Relaxed structures: P-4m2 AlInAs2(112) [zincblende (110)] on I4/mmm Bi2O2Se(103)

2 cells of AlInAs2(112) on 3 of Bi2O2Se(103), with [02-1] along [3-3-1]; the film is strained by +1.6% and −0.5% in the plane and −0.1% along its normal. The learned potential PET-MAD placed the film on the substrate, for up to three pairs of terminations. DFT then relaxed up to 6 Å on each side of the interface, with the rest of the substrate held and the rest of the film rigid, and the same atoms of each slab alone.

The interface (22 Al, 44 As, 48 Bi, 22 In, 48 O and 24 Se atoms), relaxed in r2SCAN+rVV10:
208
Lattice="-5.8267 -8.4443 0 5.8267 -8.4443 0 0 0 57.6" pbc="T T F"
O -1.971 -10.204 6.72
O 1.914 -10.204 6.72
O -0.029 -1.759 6.72
Bi -1.965 -12.443 7.249
Bi 1.919 -12.443 7.249
Bi -0.023 -3.998 7.249
Se -0.012 -14.897 7.514
Se -1.955 -6.453 7.514
Se 1.93 -6.453 7.514
Bi -3.964 -9.367 7.553
Bi -0.08 -9.367 7.553
Bi 3.804 -9.367 7.553
O -0.02 -11.511 8.058
O -1.963 -3.067 8.058
O 1.922 -3.067 8.058
O -1.952 -12.75 9.444
O 1.933 -12.75 9.444
O -0.009 -4.306 9.444
Bi -3.889 -6.596 9.847
Bi -0.004 -6.596 9.847
Bi 3.88 -6.596 9.847
Se -1.916 -9.255 10.078
Se 1.968 -9.255 10.078
Se 0.026 -0.81 10.078
Bi -0.011 -11.906 10.397
Bi -1.953 -3.462 10.397
Bi 1.931 -3.462 10.397
O -0.008 -14.091 10.865
O -1.95 -5.647 10.865
O 1.934 -5.647 10.865
O -3.885 -7.039 12.229
O 0 -7.039 12.229
O 3.885 -7.039 12.229
Bi -3.884 -9.292 12.764
Bi 0 -9.292 12.764
Bi 3.885 -9.292 12.764
Se -1.942 -11.931 12.932
Se 1.942 -11.931 12.932
Se 0 -3.487 12.932
Bi 0 -14.57 13.099
Bi -1.942 -6.126 13.099
Bi 1.942 -6.126 13.099
O 0 -16.823 13.635
O -1.942 -8.379 13.635
O 1.942 -8.379 13.635
O -3.884 -9.719 15.041
O 0 -9.719 15.041
O 3.885 -9.719 15.041
Bi 0 -11.972 15.576
Bi -1.942 -3.528 15.576
Bi 1.942 -3.528 15.576
Se -3.884 -6.167 15.744
Se 0 -6.167 15.744
Se 3.885 -6.167 15.744
Bi -1.942 -8.806 15.911
Bi 1.942 -8.806 15.911
Bi 0 -0.362 15.911
O -1.942 -11.059 16.446
O 1.942 -11.059 16.446
O 0 -2.615 16.446
O 0 -12.4 17.852
O -1.942 -3.955 17.852
O 1.942 -3.955 17.852
Bi 0 -14.653 18.388
Bi -1.942 -6.208 18.388
Bi 1.942 -6.208 18.388
Se -3.884 -8.848 18.555
Se 0 -8.848 18.555
Se 3.885 -8.848 18.555
Bi -1.942 -11.487 18.722
Bi 1.942 -11.487 18.722
Bi 0 -3.042 18.722
O -1.942 -13.74 19.258
O 1.942 -13.74 19.258
O 0 -5.295 19.258
O 0 -15.08 20.664
O -1.942 -6.636 20.664
O 1.942 -6.636 20.664
Bi -1.942 -8.889 21.199
Bi 1.942 -8.889 21.199
Bi 0 -0.444 21.199
Se 0 -11.528 21.367
Se -1.942 -3.084 21.367
Se 1.942 -3.084 21.367
Bi -3.885 -5.723 21.534
Bi 0 -5.723 21.534
Bi 3.885 -5.723 21.534
O -3.884 -7.976 22.07
O 0 -7.976 22.07
O 3.885 -7.976 22.07
O -0.035 -0.863 23.444
O -1.917 -9.269 23.493
O 1.958 -9.329 23.479
Bi -1.918 -11.474 23.919
Bi 1.899 -11.558 24.09
Se 1.909 -5.82 24.139
Bi -0.016 -3.218 24.083
Se 0.004 -14.255 24.169
Se -1.887 -5.864 24.213
Bi 3.91 -8.388 24.314
Bi -3.976 -8.345 24.29
Bi 0.017 -8.269 24.285
O -3.927 -10.615 24.763
O 0.016 -10.673 24.854
O 3.911 -10.67 24.967
O -2.078 -11.979 26.084
O 1.991 -11.954 26.393
O 0.025 -3.554 26.382
Bi 3.764 -5.599 26.639
Se -0.003 -0.041 26.873
Bi -3.974 -10.991 27.035
Se 2.041 -8.526 27.09
Bi 1.453 -14.614 27.239
Bi 0.119 -11.104 27.209
Bi 3.886 -11.081 27.152
O -0.233 -13.308 27.562
Se -1.926 -8.429 27.647
Bi -0.356 -6.159 27.694
O 2.564 -4.602 28.159
O -1.943 -4.784 28.454
As 1.451 -11.152 29.827
In 2.317 -8.701 29.789
Al 2.31 -4.502 29.894
As 1.031 -2.421 29.85
As 1.345 -14.926 30.007
In -3.233 -8.76 30.015
Al -2.846 -4.656 29.986
As 0.907 -6.517 30.13
As -1.772 -13.043 31.695
Al -0.319 -15.03 31.847
In -0.202 -10.938 31.872
As 4.022 -8.567 31.871
In -0.327 -2.288 32.031
As -1.669 -8.741 32.09
As -1.61 -4.572 32.054
Al -0.361 -6.662 32.169
As 1.15 -15.162 33.87
In 2.664 -4.475 33.945
In 2.562 -12.949 34.048
Al -3.198 -8.734 34.021
Al 2.663 -8.724 33.97
As 1.257 -6.703 33.992
As 1.183 -10.732 34.088
As 1.202 -2.287 34.131
As -1.727 -8.812 35.995
As 4.1 -8.812 35.995
In -0.299 -15.047 36.078
Al -0.275 -10.826 36.079
In -0.299 -6.603 36.078
Al -0.275 -2.381 36.079
As -1.729 -12.84 36.161
As -1.729 -4.395 36.161
As 1.186 -10.907 38.07
As 1.186 -2.463 38.07
As 1.185 -14.935 38.235
Al 2.639 -12.921 38.154
In -3.213 -8.698 38.152
In 2.614 -8.698 38.152
As 1.185 -6.491 38.235
Al 2.639 -4.477 38.154
As -1.727 -13.002 40.144
As -1.727 -4.558 40.144
Al -0.275 -15.017 40.228
In -0.299 -10.794 40.227
Al -0.275 -6.572 40.228
In -0.299 -2.349 40.227
As -1.729 -8.586 40.31
As 4.098 -8.586 40.31
As 1.186 -15.098 42.219
As 1.186 -6.654 42.219
In 2.614 -12.889 42.301
Al -3.188 -8.668 42.303
Al 2.639 -8.668 42.303
In 2.614 -4.445 42.301
As 1.185 -10.681 42.384
As 1.185 -2.237 42.384
As -1.727 -8.749 44.293
As 4.1 -8.749 44.293
In -0.299 -14.984 44.376
Al -0.275 -10.763 44.377
In -0.299 -6.54 44.376
Al -0.275 -2.319 44.377
As -1.729 -12.777 44.459
As -1.729 -4.333 44.459
Al 2.624 -12.854 46.426
As 1.152 -10.845 46.388
In -3.233 -8.642 46.422
In 2.593 -8.642 46.422
Al 2.624 -4.41 46.426
As 1.152 -2.401 46.388
As 1.166 -14.872 46.549
As 1.166 -6.427 46.549
As -1.713 -12.933 48.413
As -1.713 -4.489 48.413
Al -0.28 -14.962 48.585
In -0.274 -10.721 48.631
As -1.728 -8.527 48.588
As 4.098 -8.527 48.588
Al -0.28 -6.518 48.585
In -0.274 -2.276 48.631
Al -3.621 -8.589 50.109
Al 2.206 -8.589 50.109
In 2.201 -12.858 50.162
In 2.201 -4.414 50.162
As 0.912 -15.065 50.736
As 0.912 -6.621 50.736
As 1.088 -10.608 50.905
As 1.088 -2.164 50.905

The strained slab of P-4m2 AlInAs2(112) [zincblende (110)] alone (22 Al, 44 As and 22 In atoms), relaxed in r2SCAN+rVV10:
88
Lattice="-5.8267 -8.4443 0 5.8267 -8.4443 0 0 0 34.56" pbc="T T F"
As 1.101 -10.959 6.6
As 1.099 -2.514 6.599
As 0.892 -14.943 6.761
As 0.893 -6.497 6.761
In -3.633 -8.697 7.325
In 2.193 -8.696 7.325
Al 2.191 -12.983 7.418
Al 2.192 -4.537 7.418
Al -0.279 -15.057 8.926
As -1.728 -13.038 8.92
In -0.279 -10.833 8.861
Al -0.279 -6.612 8.926
As -1.728 -4.594 8.92
In -0.279 -2.388 8.86
As -1.722 -8.63 9.089
As 4.104 -8.63 9.089
As 1.166 -15.139 10.961
As 1.166 -6.694 10.961
In 2.59 -12.918 11.082
As 1.139 -10.722 11.107
Al -3.208 -8.719 11.078
Al 2.618 -8.719 11.078
In 2.589 -4.473 11.082
As 1.138 -2.277 11.107
As -1.734 -8.795 13.047
As 4.093 -8.795 13.047
In -0.306 -15.031 13.129
Al -0.282 -10.809 13.131
In -0.306 -6.586 13.129
Al -0.282 -2.365 13.131
As -1.736 -12.823 13.212
As -1.736 -4.379 13.212
As 1.179 -10.891 15.121
As 1.179 -2.446 15.121
Al 2.632 -12.905 15.205
In -3.22 -8.682 15.204
In 2.607 -8.682 15.204
Al 2.632 -4.46 15.205
As 1.178 -14.919 15.287
As 1.178 -6.474 15.287
As -1.734 -12.986 17.196
As -1.734 -4.542 17.196
Al -0.282 -15 17.28
In -0.306 -10.777 17.278
Al -0.282 -6.556 17.28
In -0.306 -2.333 17.278
As -1.736 -8.57 17.361
As 4.091 -8.57 17.361
As 1.179 -15.081 19.27
As 1.179 -6.637 19.27
In 2.607 -12.873 19.352
As 1.178 -10.665 19.436
Al -3.195 -8.651 19.354
Al 2.632 -8.651 19.354
In 2.607 -4.428 19.352
As 1.178 -2.221 19.436
As -1.734 -8.733 21.345
As 4.093 -8.733 21.345
In -0.306 -14.968 21.427
Al -0.282 -10.747 21.429
In -0.306 -6.524 21.427
Al -0.282 -2.302 21.429
As -1.736 -12.76 21.51
As -1.736 -4.316 21.51
As 1.145 -10.829 23.439
As 1.145 -2.385 23.439
Al 2.617 -12.838 23.478
In -3.24 -8.626 23.473
In 2.586 -8.626 23.473
Al 2.617 -4.394 23.478
As 1.159 -14.855 23.601
As 1.159 -6.411 23.601
As -1.72 -12.917 25.464
As -1.72 -4.473 25.464
Al -0.287 -14.946 25.636
As -1.735 -8.511 25.64
As 4.091 -8.511 25.64
Al -0.287 -6.501 25.636
In -0.281 -10.704 25.682
In -0.281 -2.26 25.682
In 2.194 -12.842 27.213
Al -3.628 -8.572 27.161
Al 2.199 -8.572 27.161
In 2.194 -4.397 27.213
As 0.905 -15.048 27.787
As 0.905 -6.604 27.787
As 1.081 -10.592 27.956
As 1.081 -2.148 27.956
